Relaxed crystal structures

Na2IrN (P-3m1), relaxed in r2SCAN:
{"group": "P-3m1", "cell": {"a": 4.68, "c": 3.707}, "sites": [["Na", "2d", "1/3", "2/3", 0.3327], ["Ir", "1a", 0, 0, 0], ["N", "1b", 0, 0, 0.5]]}

Na2IrN (Immm), relaxed in r2SCAN:
{"group": "Immm", "cell": {"a": 3.705, "b": 4.299, "c": 8.892}, "sites": [["Na", "4i", 0, 0, 0.3437], ["Ir", "2a", 0, 0, 0], ["N", "2b", 0, 0.5, 0.5]]}

Na2IrB (Immm), relaxed in r2SCAN:
{"group": "Immm", "cell": {"a": 3.909, "b": 4.491, "c": 8.957}, "sites": [["Na", "4i", 0, 0, 0.3319], ["Ir", "2a", 0, 0, 0], ["B", "2b", 0, 0.5, 0.5]]}

Na2RhN (Immm), relaxed in r2SCAN:
{"group": "Immm", "cell": {"a": 3.706, "b": 4.256, "c": 8.91}, "sites": [["Na", "4i", 0, 0, 0.3442], ["Rh", "2a", 0, 0, 0], ["N", "2b", 0, 0.5, 0.5]]}

Na2TcN (Immm), relaxed in r2SCAN:
{"group": "Immm", "cell": {"a": 3, "b": 3.798, "c": 12.934}, "sites": [["Na", "4i", 0, 0, 0.3543], ["Tc", "2a", 0, 0, 0], ["N", "2d", 0.5, 0, 0.5]]}

Na2IrN (P3121), relaxed in r2SCANh:
{"group": "P3_121", "cell": {"a": 5.248, "c": 7.862}, "sites": [["Na", "6c", 0.7879, 0.411, 0.4251], ["Ir", "3b", 0.9324, 0, "5/6"], ["N", "3a", 0.295, 0, "1/3"]]}

Na2IrN (Cmcm), relaxed in r2SCAN:
{"group": "Cmcm", "cell": {"a": 8.807, "b": 5.489, "c": 11.327}, "sites": [["Na", "16h", 0.1581, 0.6957, 0.1184], ["Ir", "8f", 0, 0.1911, 0.1351], ["N", "4a", 0, 0, 0], ["N", "4c", 0, 0.4515, 0.25]]}

Na2IrN (P3121), relaxed in r2SCAN:
{"group": "P3_121", "cell": {"a": 5.303, "c": 25.926}, "sites": [["Na", "6c", 0.772, 0.2268, 0.0467], ["Na", "6c", 0.1089, 0.9005, 0.0646], ["Na", "6c", 0.3501, 1.1016, 0.1785], ["Ir", "3b", 0.4156, 0, "5/6"], ["Ir", "6c", 0.4308, 0.5605, 0.0469], ["N", "6c", 0.1987, 0.4843, 0.1044], ["N", "3a", 0.2515, 0, "1/3"]]}

Na2IrN (P3112), relaxed in r2SCAN:
{"group": "P3_112", "cell": {"a": 5.426, "c": 24.702}, "sites": [["Na", "6c", 0.3107, 0.7801, 0.0544], ["Na", "6c", 0.9859, 0.1395, 0.0577], ["Na", "3b", 0.8824, 0.1176, "5/6"], ["Na", "3b", 0.5845, 0.4155, "5/6"], ["Ir", "3b", 0.2426, 0.7574, "5/6"], ["Ir", "6c", 0.633, 0.4338, 0.0481], ["N", "6c", 0.4428, 0.4688, 0.1069], ["N", "3a", 0.5394, 0.4606, "1/3"]]}

Na2IrN (P3112), relaxed in r2SCAN:
{"group": "P3_112", "cell": {"a": 5.418, "c": 33.289}, "sites": [["Na", "6c", 0.6081, 0.9314, 0.0404], ["Na", "6c", 0.2824, 0.2882, 0.0429], ["Na", "6c", 0.1737, 0.9216, 0.125], ["Na", "6c", 0.8709, 0.3166, 0.1246], ["Ir", "6c", 0.934, 0.5891, 0.0366], ["Ir", "6c", 0.5314, 0.6255, 0.1236], ["N", "6c", 0.7325, 0.6119, 0.0795], ["N", "3b", 0.313, 0.687, "5/6"], ["N", "3a", 0.3928, 0.6072, "1/3"]]}

Na2IrN (Cmcm), relaxed in r2SCANh:
{"group": "Cmcm", "cell": {"a": 8.797, "b": 5.483, "c": 11.308}, "sites": [["Na", "16h", 0.158, 0.6936, 0.1186], ["Ir", "8f", 0, 0.1889, 0.1357], ["N", "4a", 0, 0, 0], ["N", "4c", 0, 0.4491, 0.25]]}

Na2CuN (P-3m1), relaxed in r2SCAN:
{"group": "P-3m1", "cell": {"a": 4.46, "c": 3.618}, "sites": [["Na", "2d", "1/3", "2/3", 0.3662], ["Cu", "1a", 0, 0, 0], ["N", "1b", 0, 0, 0.5]]}
